Relaxed surfaces of LiSe (P63/mmc)

Miller indices refer to the conventional cell with roughly a = 4.2 Å, c = 10.0 Å. A slab's termination, or an adsorbate's site, needn't be the most stable one. Unless it was free, the lattice is the bulk crystal's, which may come from another functional.

A (10-10) slab (12 Li and 12 Se atoms), relaxed in r2SCAN:
24
Lattice="4.1958 0 0 0 10.2309 0 0 0 26.1723" pbc="T T F"
Li 2.098 2.558 7.709
Se 0 1.308 8.524
Se 0 3.807 8.524
Li 2.098 0.097 9.729
Li 2.098 5.019 9.729
Se 0 6.464 10.393
Se 0 8.882 10.393
Li 0 2.558 10.881
Li 2.098 7.673 11.597
Se 2.098 1.342 12.126
Se 2.098 3.773 12.126
Li 0 0 13.086
Li 0 5.115 13.086
Se 2.098 6.457 14.047
Se 2.098 8.889 14.047
Li 2.098 2.558 14.575
Li 0 7.673 15.291
Se 0 1.349 15.779
Se 0 3.767 15.779
Li 2.098 5.212 16.444
Li 2.098 10.134 16.444
Se 0 6.424 17.648
Se 0 8.922 17.648
Li 2.098 7.673 18.463

A (10-11) slab (24 Li and 24 Se atoms), relaxed in r2SCAN:
48
Lattice="8.3916 0 0 2.0979 10.857 0 0 0 24.3324" pbc="T T F"
Li 8.544 5.017 7.542
Li 2.043 1.598 7.744
Li 6.202 1.631 7.738
Se 4.128 0.194 8.243
Se 8.337 0.217 8.204
Se 2.275 5.761 8.537
Se 6.413 5.677 8.576
Se 4.116 2.643 8.684
Se 8.306 2.673 8.726
Li 8.338 9.591 9.042
Li 4.171 9.547 9.089
Se 2.06 8.047 9.29
Se 6.32 7.993 9.266
Li 4.297 6.39 9.986
Li 8.456 6.499 10.1
Li 2.178 3.746 10.387
Li 6.341 3.704 10.424
Li 8.338 0.744 10.8
Li 4.114 0.858 10.785
Se 8.381 10.074 11.639
Se 4.166 10.051 11.69
Se 4.29 4.438 12.055
Se 8.502 4.425 12.072
Li 6.301 8.403 12.082
Se 2.003 1.554 12.277
Se 6.184 1.567 12.261
Li 2.091 8.447 12.25
Se 4.226 6.799 12.642
Se 8.402 6.776 12.693
Li 2.18 5.135 13.547
Li 6.347 5.248 13.533
Li 4.116 2.246 13.945
Li 8.344 2.288 13.909
Li 8.328 10.351 14.232
Li 4.095 10.459 14.346
Se 6.332 8.803 15.042
Se 2.072 8.856 15.067
Li 4.221 7.302 15.243
Li 8.445 7.258 15.291
Se 2.178 3.349 15.649
Se 6.38 3.32 15.606
Se 4.019 0.232 15.795
Se 8.273 0.315 15.756
Se 2.166 5.798 16.09
Se 6.348 5.776 16.128
Li 4.251 4.394 16.588
Li 8.483 4.361 16.595
Li 6.141 0.976 16.79

A (0001) slab (16 Li and 16 Se atoms), relaxed in r2SCAN:
32
Lattice="4.1958 0 0 0 7.2674 0 0 0 34.5217" pbc="T T F"
Li 0 0.051 8.159
Se 2.098 1.41 8.41
Se 0 4.915 8.505
Li 0 2.563 9.306
Li 2.098 5.626 9.768
Se 2.098 0.75 10.749
Se 0 4.506 10.907
Li 2.098 3.203 12.12
Li 0 6.989 12.149
Se 0 2.242 13.492
Se 2.098 5.881 13.504
Li 2.098 1.167 14.724
Li 0 4.807 14.706
Se 0 2.466 15.912
Se 2.098 6.112 15.926
Li 2.098 3.642 17.262
Li 0 7.259 17.26
Se 2.098 1.168 18.609
Se 0 4.789 18.596
Li 0 2.467 19.798
Li 2.098 6.094 19.816
Se 2.098 1.391 21.03
Se 0 5.02 21.018
Li 0 0.431 22.402
Li 2.098 3.912 22.373
Se 2.098 6.395 23.615
Se 0 2.884 23.772
Li 0 5.275 24.754
Li 2.098 1.071 25.215
Se 2.098 5.986 26.017
Se 0 2.224 26.112
Li 2.098 3.583 26.363

A (10-12) slab (16 Li and 16 Se atoms), relaxed in r2SCAN:
32
Lattice="4.1958 0 0 0 12.5493 0 0 0 25.3431" pbc="T T F"
Se 2.098 4.7 7.002
Li 0 11.391 7.958
Se 2.098 9.928 8.135
Li 0 4.961 8.381
Se 2.098 6.668 8.386
Li 2.098 2.662 8.519
Li 0 8.215 8.459
Se 2.098 12.201 9.177
Se 0 2.441 9.99
Li 2.098 9.693 10.723
Li 2.098 6.221 11.034
Se 0 7.984 11.108
Li 0 12.539 11.151
Se 0 4.498 11.291
Li 2.098 2.902 11.734
Se 0 10.077 12.351
Se 2.098 0.292 12.992
Li 0 7.467 13.609
Se 2.098 5.871 14.052
Se 2.098 2.385 14.235
Li 2.098 10.379 14.192
Li 0 4.147 14.309
Li 0 0.676 14.62
Se 2.098 7.928 15.353
Se 0 10.717 16.166
Li 0 7.707 16.824
Li 2.098 2.154 16.884
Se 0 3.701 16.957
Li 2.098 5.408 16.962
Se 0 0.44 17.209
Li 2.098 11.527 17.385
Se 0 5.669 18.341
